Relaxed crystal structures

Sc4N3 (Cmmm), relaxed in r2SCAN:
{"group": "Cmmm", "cell": {"a": 8.978, "b": 6.432, "c": 3.196}, "sites": [["Sc", "4g", 0.2547, 0, 0], ["Sc", "4j", 0, 0.2633, 0.5], ["N", "2b", 0.5, 0, 0], ["N", "4f", 0.25, 0.25, 0.5]]}

Sc4N3 (C2/c), relaxed in r2SCAN:
{"group": "C2/c", "cell": {"a": 11.118, "b": 6.393, "c": 5.537, "beta": 109.69}, "sites": [["Sc", "8f", 0.131, 0.1332, -0.0065], ["Sc", "8f", 0.1283, 0.3837, 0.5114], ["N", "4e", 0, 0.6274, 0.25], ["N", "8f", 0.2498, 0.8748, 0.2514]]}

Sc4N3 (I4/mmm), relaxed in r2SCAN:
{"group": "I4/mmm", "cell": {"a": 4.511, "c": 9.03}, "sites": [["Sc", "4c", 0, 0.5, 0], ["Sc", "4e", 0, 0, 0.2615], ["N", "2b", 0, 0, 0.5], ["N", "4d", 0, 0.5, 0.25]]}

Sc4P3 (R-3m), relaxed in r2SCAN:
{"group": "R-3m", "cell": {"a": 3.752, "c": 34.983}, "sites": [["Sc", "6c", 0, 0, 0.1267], ["Sc", "6c", 0, 0, 0.3756], ["P", "3a", 0, 0, 0], ["P", "6c", 0, 0, 0.2455]]}

Sc4N3 (C2/m), relaxed in r2SCAN:
{"group": "C2/m", "cell": {"a": 20.977, "b": 3.203, "c": 5.547, "beta": 94.48}, "sites": [["Sc", "2a", 0, 0, 0], ["Sc", "2d", 0, 0.5, 0.5], ["Sc", "4i", 0.1213, 0, 0.3775], ["Sc", "4i", 0.6191, 0, 0.8622], ["Sc", "4i", 0.2456, 0, 0.7302], ["N", "4i", 0.6886, 0, 0.562], ["N", "4i", 0.5639, 0, 0.1847], ["N", "4i", 0.063, 0, 0.6863]]}
